Relaxed point defects in Bi3InO6 (R-3)

Each is one defect in a periodic cell, named by the atoms that it adds and removes. Nearby atoms may have rearranged, and its site needn't be the most stable one. Unless it was free, the lattice is the bulk crystal's, which may come from another functional.

One interstitial Fe atom (Bi18FeIn6O36, charge +3, atomic moments summing to 4.8 μB), loosely relaxed in r2SCAN:
61
Lattice="5.1637 -8.9437 0 -5.1637 -8.9437 0 0 0 -10.749" pbc="T T T"
In 5.12 -8.889 -10.686
O -1.257 -13.293 -10.115
O 1.855 -12.444 -10.132
O -0.501 -10.061 -10.058
O 0.923 -16.165 -9.638
Bi -2.507 -5.649 -9.384
Bi 1.53 -4.078 -9.393
Bi 0.903 -8.265 -9.334
Bi 3.454 -11.157 -9.054
O 0.685 -1.288 -9.061
In 0.019 -11.91 -9.003
O 3.689 -8.657 -9.022
O -0.657 -4.335 -8.653
Bi -0.851 -15.31 -8.62
O 1.655 -6.064 -8.574
Bi -2.468 -9.444 -8.542
O -0.934 -7.378 -8.527
O 1.349 -10.54 -7.974
O 0.6 -13.675 -7.836
O -1.754 -11.387 -7.822
Fe 4.993 -9.126 -7.567
In -0.036 -5.91 -7.181
O -0.343 -16.344 -6.683
O -3.511 -9.394 -6.582
O 3.988 -10.216 -6.417
Bi 1.622 -10.064 -5.884
O 0.665 -7.506 -5.812
O -1.697 -5.708 -5.769
O 1.032 -4.609 -5.776
Bi 0.921 -14.142 -5.745
Bi -2.406 -11.513 -5.728
O -1.022 -13.225 -5.028
O 1.672 -12.133 -5.024
O -0.679 -10.321 -4.988
Bi -1.591 -7.809 -4.979
Bi 2.396 -6.428 -5.033
In -5.134 -8.95 -4.9
Bi -0.751 -3.611 -4.947
O 3.251 -8.49 -4.22
O -3.818 -7.521 -4.165
O 0.612 -1.857 -4.054
In -0.047 -11.88 -3.607
O 1.752 -6.535 -2.953
O -1.362 -7.35 -2.874
O -0.432 -4.163 -2.886
O -1.906 -11.793 -2.278
O 0.604 -13.468 -2.242
O 0.916 -10.565 -2.208
Bi 2.565 -8.435 -2.17
Bi -3.581 -7.075 -2.069
Bi 0.989 -2.446 -1.996
In -0.046 -5.98 -1.79
Bi 2.453 -12.37 -1.508
O -0.8 -16.417 -1.387
Bi -1.529 -13.864 -1.442
Bi -0.86 -9.564 -1.406
O -3.571 -9.18 -1.309
O 0.492 -7.81 -0.706
O -1.91 -5.508 -0.722
O 1.312 -4.673 -0.699
O 3.955 -10.685 -0.461
